Relaxed surfaces of RuPS (P21/c)

Miller indices refer to the conventional cell with roughly a = 5.8 Å, b = 5.8 Å, c = 5.8 Å, beta = 111.0°. A slab's termination, or an adsorbate's site, needn't be the most stable one. Unless it was free, the lattice is the bulk crystal's, which may come from another functional.

A (100) slab (8 P, 8 Ru and 8 S atoms), relaxed in r2SCAN+rVV10:
24
Lattice="5.7739 0 0 0 5.8278 0 0 0 23.4523" pbc="T T F"
S 0.629 0.706 7.234
S 2.258 3.62 7.234
Ru 0.019 2.902 7.881
Ru 2.868 5.816 7.881
P 3.625 2.182 8.144
P 5.036 5.096 8.144
P 0.732 2.35 9.908
P 2.155 5.264 9.908
Ru 2.861 1.582 10.242
Ru 0.026 4.496 10.242
S 5.118 0.93 10.854
S 3.543 3.844 10.854
S 2.231 1.578 12.598
S 0.656 4.492 12.598
Ru 5.748 0.926 13.21
Ru 2.913 3.84 13.21
P 3.619 0.158 13.544
P 5.042 3.072 13.544
P 0.738 0.325 15.308
P 2.149 3.239 15.308
Ru 5.755 2.52 15.571
Ru 2.906 5.434 15.571
S 3.516 1.802 16.218
S 5.145 4.716 16.218

A (001) slab (8 P, 8 Ru and 8 S atoms), relaxed in r2SCAN+rVV10:
24
Lattice="5.7739 0 0 0 5.7732 0 0 0 23.7686" pbc="T T F"
S 3.516 4.042 7.35
P 4.999 1.139 7.574
Ru 5.715 4.852 7.873
Ru 2.956 1.896 8.073
S 0.68 2.614 8.154
P 2.116 5.498 8.198
S 5.11 5.153 10.005
P 3.619 2.328 10.152
Ru 2.849 0.199 10.35
Ru 5.723 2.983 10.731
P 0.757 0.827 10.929
S 2.221 3.765 11.087
S 3.553 0.43 12.682
P 5.017 3.368 12.839
Ru 0.051 1.212 13.037
Ru 2.925 3.996 13.419
P 2.155 1.867 13.616
S 0.664 4.815 13.764
S 5.094 1.581 15.614
P 3.658 4.471 15.571
Ru 2.818 2.299 15.695
Ru 0.059 5.117 15.895
P 0.775 3.056 16.194
S 2.258 0.153 16.418
